Relaxed structures from a DFT study of the aqueous equilibrium [Hf(OH)2(H2O)6]²⁺ + NO3⁻ + H⁺ ⇌ [Hf(NO3)(OH)(H2O)5]²⁺ + 2 H2O; ligand, in any protonation state: nitrate

They can include metastable forms and fragments. Learned potentials proposed many of the starting structures.

A dissolved species (11 H, 1 Hf, 1 N and 9 O atoms, charge +2, singlet), relaxed in B3LYP-D4 in a continuum of water:
22
pbc="F F F"
Hf -0.216 -0.185 0.103
O 0.459 -2.058 -1.006
N 1.071 -2.616 -0.028
O 1.588 -3.7 -0.113
O 1.069 -1.915 1.03
O 0.787 0.525 -1.85
O -0.905 1.923 0.085
O -1.726 -1.199 0.878
O 1.837 0.663 0.624
O -1.694 -0.186 -1.581
O -0.228 0.356 2.283
H 1.584 0.043 -2.129
H 1.005 1.471 -1.91
H -0.512 2.576 0.69
H -1.092 2.378 -0.755
H -2.357 -1.73 0.372
H 2.25 0.572 1.499
H 2.147 1.501 0.243
H -1.514 0.315 -2.394
H -2.649 -0.14 -1.405
H -1.071 0.227 2.75
H 0.166 1.181 2.613

A dissolved species (13 H, 1 Hf, 1 N and 10 O atoms, charge +2, singlet), relaxed in B3LYP-D4 in a continuum of water:
25
pbc="F F F"
Hf -0.014 0.009 -0.193
O -1.284 -0.316 1.964
N -1.1 0.879 2.307
O -0.442 1.58 1.464
O -1.506 1.348 3.35
O -0.153 -0.325 -2.157
O 1.886 1.215 -0.227
O 1.272 -0.647 1.633
O -2.28 0.272 -0.374
O -0.813 -2.087 0.032
O 1.757 -1.35 -0.878
O -0.542 2.096 -1.069
H -0.533 2.88 -0.495
H -0.831 0.112 -2.692
H 2.241 -0.611 1.582
H 1.596 -1.675 -1.78
H -0.789 -2.528 0.898
H 2.66 0.802 -0.647
H -2.828 -0.523 -0.262
H 1.997 -2.121 -0.338
H 1.879 2.152 -0.482
H -0.529 -2.743 -0.627
H -0.108 2.349 -1.901
H -2.585 0.713 -1.184
H 1.048 -1.481 2.077

A dissolved species (9 H, 1 Hf, 1 N and 8 O atoms, charge +2, singlet), relaxed in B3LYP-D4 in a continuum of water:
19
pbc="F F F"
Hf 0.267 -0.195 -0.16
O 1.936 3.22 -1.125
N 1.416 2.183 -0.822
O 1.702 1.533 0.242
O 0.518 1.608 -1.528
O 1.554 -1.24 -1.092
O -1.326 -0.323 -1.678
O -0.81 -1.999 0.521
O 1.061 -0.5 1.87
O -1.269 0.989 0.939
H 2.193 -1.78 -1.568
H -2.109 -0.885 -1.549
H -1.584 0.416 -2.257
H -0.774 -2.822 0.005
H -1.697 -1.936 0.917
H 0.683 -1.16 2.477
H 1.485 0.192 2.406
H -1.188 1.301 1.855
H -2.059 1.398 0.548

A dissolved species (11 H, 1 Hf, 1 N and 9 O atoms, charge +2, singlet), relaxed in B3LYP-D4 in a continuum of water:
22
pbc="F F F"
Hf 0.209 -0.154 -0.003
O 0.616 -0.529 -2.295
N 1.363 0.487 -2.423
O 1.474 1.174 -1.344
O 1.922 0.787 -3.446
O 1.662 -1.477 0.181
O 1.54 0.813 1.522
O -1.718 0.241 -1.152
O -0.469 2.009 0.438
O -0.777 -2.139 -0.374
O -1.03 -0.432 1.814
H 2.567 -1.301 0.473
H 1.264 1.636 1.959
H 2.04 0.283 2.165
H -2.462 0.702 -0.731
H -2.09 -0.382 -1.798
H -1.298 2.124 0.933
H -0.516 2.621 -0.317
H -0.335 -2.925 -0.008
H -1.736 -2.271 -0.282
H -1.418 -1.293 2.045
H -0.81 0.026 2.644

A dissolved species (15 H, 1 Hf, 1 N and 11 O atoms, charge +2, singlet), relaxed in B3LYP-D4 in a continuum of water:
28
pbc="F F F"
Hf -0.11 -0.311 0.131
O 1.172 1.651 0.023
N 2.148 2.132 -0.646
O 2.743 1.411 -1.472
O 2.478 3.297 -0.449
O -1.274 1.773 0.693
O -2.313 -0.676 0.611
O -0.081 0.166 2.375
O -0.008 -2.123 0.983
O 2.077 -0.674 0.966
O -1.111 -1.791 -1.491
O 1.258 -0.769 -1.585
O -1.023 0.813 -1.65
H -1.781 1.8 1.52
H -0.647 2.516 0.733
H -2.977 0.019 0.471
H -2.505 -1.081 1.474
H 0.388 -0.496 2.91
H 0.247 1.034 2.664
H -0.701 -2.785 0.856
H 2.146 -1.621 1.176
H 2.863 -0.458 0.438
H -0.67 -2.655 -1.545
H -2.027 -1.985 -1.229
H 1.928 -0.041 -1.698
H 0.847 -0.908 -2.454
H -1.694 1.477 -1.418
H -1.372 0.288 -2.389

A dissolved species with 12 outer waters (35 H, 1 Hf, 1 N and 21 O atoms, charge +2, singlet), relaxed in B3LYP-D4 in a continuum of water:
58
pbc="F F F"
Hf 1.344 0.355 0
O 2.682 0.66 -1.898
N 3.524 1.451 -1.362
O 3.275 1.716 -0.146
O 4.473 1.905 -1.959
O 2.678 -1.051 0.615
O 1.732 0.929 2.113
O -0.03 0.991 -1.725
O 0.686 2.489 0.324
O 0.883 -1.455 -1.195
O -0.45 -0.328 0.959
H 3.346 -0.759 1.253
H 1.429 1.798 2.492
H 1.607 0.263 2.838
H -0.985 1.155 -1.451
H -0.064 0.473 -2.544
H -0.216 2.602 0.728
H 0.721 3.06 -0.489
H 1.17 -2.365 -0.907
H 0.061 -1.576 -1.746
H -1.219 -0.775 0.494
H -0.775 0.006 1.841
O 1.538 -3.961 -0.454
H 0.857 -4.585 -0.749
H 1.414 -3.886 0.514
O -1.755 2.613 1.451
H -2.071 3.457 1.808
H -1.651 2.015 2.221
O 1.194 -2.797 2.161
H 1.752 -2.174 1.627
H 0.288 -2.572 1.892
O -1.344 -1.836 -2.628
H -1.741 -1.091 -3.14
H -1.382 -2.643 -3.195
O -2.518 -1.342 -0.282
H -3.069 -2.025 0.128
H -2.186 -1.705 -1.146
O -2.59 0.362 -3.739
H -2.67 0.925 -2.947
H -2.092 0.9 -4.374
O 0.882 3.713 -2.06
H 0.509 2.889 -2.425
H 0.246 4.405 -2.297
O -1.249 0.537 3.343
H -0.491 0.125 3.817
H -2.041 0.082 3.669
O 1.079 -0.789 4.079
H 1.145 -1.643 3.588
H 1.615 -0.888 4.881
O 1.009 3.176 3.402
H 0.763 3.885 2.787
H 0.189 2.98 3.884
O -1.422 -4.096 -4.179
H -0.537 -4.428 -4.399
H -1.861 -4.845 -3.745
O -2.533 1.366 -0.951
H -2.751 0.456 -0.655
H -2.397 1.872 -0.12

A dissolved species with 12 outer waters (35 H, 1 Hf, 1 N and 21 O atoms, charge +2, singlet), relaxed in B3LYP-D4 in a continuum of water:
58
pbc="F F F"
Hf 0.354 0.309 -0.766
O 0.318 -0.465 -3.039
N 0.755 0.626 -3.502
O 0.987 1.514 -2.609
O 0.943 0.828 -4.679
O 2.024 -0.886 -0.97
O 2.022 1.679 -0.026
O -1.72 0.44 -1.537
O -0.448 2.413 -0.37
O -0.493 -1.691 -0.46
O 0.035 0.216 1.339
H 2.713 -0.749 -0.304
H 2.251 1.634 0.916
H 2.885 1.729 -0.548
H -2.423 0.625 -0.855
H -2.052 -0.349 -2.065
H -1.176 2.566 0.296
H 0.283 2.994 -0.102
H -0.009 -2.515 -0.703
H -1.386 -1.875 -0.067
H -0.242 -0.602 1.845
H -0.006 0.989 1.992
O 3.718 -0.33 -3.043
H 3.091 -0.66 -2.352
H 4.398 -1.014 -3.122
O 2.297 3.209 3.233
H 3.001 2.577 3.449
H 2.525 3.532 2.346
O -0.917 -1.757 2.813
H -1.701 -1.944 2.244
H -0.423 -2.59 2.87
O -0.743 -3.509 -3.452
H -0.013 -3.537 -2.795
H -1.101 -4.41 -3.472
O -0.177 2.038 3.173
H 0.705 2.473 3.275
H -0.316 1.422 3.936
O -3.545 0.722 0.405
H -4.448 0.976 0.163
H -3.182 1.465 0.947
O -0.681 0.038 4.949
H -1.494 0.116 5.471
H -0.869 -0.653 4.275
O 4.191 1.865 -1.488
H 5.018 1.768 -0.993
H 4.152 1.081 -2.093
O -2.225 2.77 1.597
H -2.609 3.647 1.745
H -1.556 2.621 2.312
O -2.81 -1.881 0.849
H -3.526 -2.511 0.681
H -3.194 -0.977 0.739
O -2.645 -1.597 -2.952
H -3.367 -2.032 -2.474
H -1.966 -2.305 -3.095
O 1.276 -3.397 -1.519
H 1.753 -4.097 -1.051
H 1.768 -2.549 -1.355

A dissolved species with 12 outer waters (37 H, 1 Hf, 1 N and 22 O atoms, charge +2, singlet), relaxed in B3LYP-D4 in a continuum of water:
61
pbc="F F F"
Hf -0.012 0.85 1.103
O -1.412 0.254 3.265
N -1.317 1.439 3.648
O -0.677 2.22 2.864
O -1.79 1.85 4.696
O -0.012 0.793 -0.947
O 1.693 2.29 1.258
O 1.23 0.204 2.911
O -2.232 0.921 0.804
O -0.622 -1.305 1.176
O 1.869 -0.316 0.365
O -0.7 2.995 0.362
H -0.946 3.601 1.079
H -0.765 1.255 -1.365
H 2.202 0.366 2.862
H 1.834 -0.43 -0.597
H -0.324 -1.783 1.99
H 2.574 1.96 1.558
H -2.759 0.089 0.983
H 2.058 -1.221 0.724
H 1.827 2.939 0.521
H -0.38 -1.918 0.426
H -0.032 3.473 -0.185
H -2.5 1.227 -0.101
H 1.106 -0.731 3.209
O 3.781 1.056 2.468
H 4.303 1.504 3.152
H 4.408 0.5 1.978
O -2.614 1.549 -1.785
H -2.805 0.754 -2.341
H -3.114 2.287 -2.164
O -2.798 -0.844 -3.087
H -3.041 -0.905 -4.024
H -1.833 -1.076 -3.035
O -0.164 -1.308 -2.646
H 0.46 -1.061 -3.37
H -0.076 -0.567 -1.99
O 0.711 -2.406 3.245
H 0.52 -3.019 3.97
H 1.357 -2.839 2.639
O 2.011 1.711 -2.505
H 2.839 1.392 -2.113
H 1.295 1.341 -1.92
O 2.215 -2.928 1.06
H 1.564 -3.193 0.368
H 3.042 -3.39 0.855
O 1.556 3.891 -0.883
H 1.947 4.761 -1.057
H 1.812 3.295 -1.626
O 0.105 -3.093 -0.682
H -0.514 -3.832 -0.786
H 0.063 -2.568 -1.525
O 1.565 -0.212 -4.503
H 1.808 0.512 -3.881
H 2.395 -0.68 -4.682
O -3.535 -1.357 1.218
H -2.676 -1.8 1.33
H -3.857 -1.653 0.329
O -4.42 -2.091 -1.259
H -4.391 -3.048 -1.407
H -3.83 -1.704 -1.951

A dissolved species with 12 outer waters (37 H, 1 Hf, 1 N and 22 O atoms, charge +2, singlet), relaxed in B3LYP-D4 in a continuum of water:
61
pbc="F F F"
Hf -0.685 0.422 0.695
O -2.256 0.732 2.726
N -2.079 1.971 2.706
O -1.316 2.397 1.777
O -2.589 2.735 3.509
O -0.755 -0.619 -1.096
O 1.146 1.72 0.649
O 0.317 0.316 2.759
O -2.893 0.61 0.194
O -1.492 -1.551 1.465
O 1.142 -1.066 0.536
O -0.931 2.068 -0.833
H -0.571 2.977 -0.663
H -1.519 -0.415 -1.666
H 1.294 0.431 2.822
H 2.075 -0.72 0.475
H -1.187 -1.851 2.362
H 1.835 1.595 1.344
H -3.509 -0.044 0.618
H 1.015 -1.57 -0.284
H 1.645 1.747 -0.215
H -1.369 -2.312 0.834
H -0.916 1.926 -1.812
H -3.081 0.585 -0.776
H 0.084 -0.462 3.321
O 0.023 4.545 -0.372
H 0.851 4.423 0.12
H 0.284 5.02 -1.176
O -1.108 -3.255 -0.556
H -1.93 -3.616 -0.922
H -0.992 -2.37 -0.984
O -0.354 -2.069 3.821
H -0.694 -2.455 4.643
H 0.42 -2.61 3.521
O 2.65 1.529 -1.545
H 2.995 2.285 -2.043
H 2.133 0.966 -2.187
O 1.072 -0.049 -3
H 0.469 -0.368 -2.277
H 1.393 -0.846 -3.482
O 1.673 -3.15 2.426
H 2.574 -3.003 2.752
H 1.528 -2.446 1.758
O -0.931 1.678 -3.535
H -0.144 1.081 -3.584
H -0.75 2.436 -4.111
O 3.694 -0.226 0.254
H 4.319 -0.89 -0.072
H 3.548 0.417 -0.481
O 2.022 -2.23 -4.396
H 2.252 -2.983 -3.828
H 1.372 -2.589 -5.021
O -3.12 0.401 -2.507
H -2.479 0.871 -3.085
H -3.588 -0.238 -3.064
O 2.933 0.947 2.565
H 3.487 0.504 1.882
H 3.503 1.556 3.057
O -4.321 -1.293 1.47
H -4.756 -1.927 0.88
H -3.431 -1.667 1.633
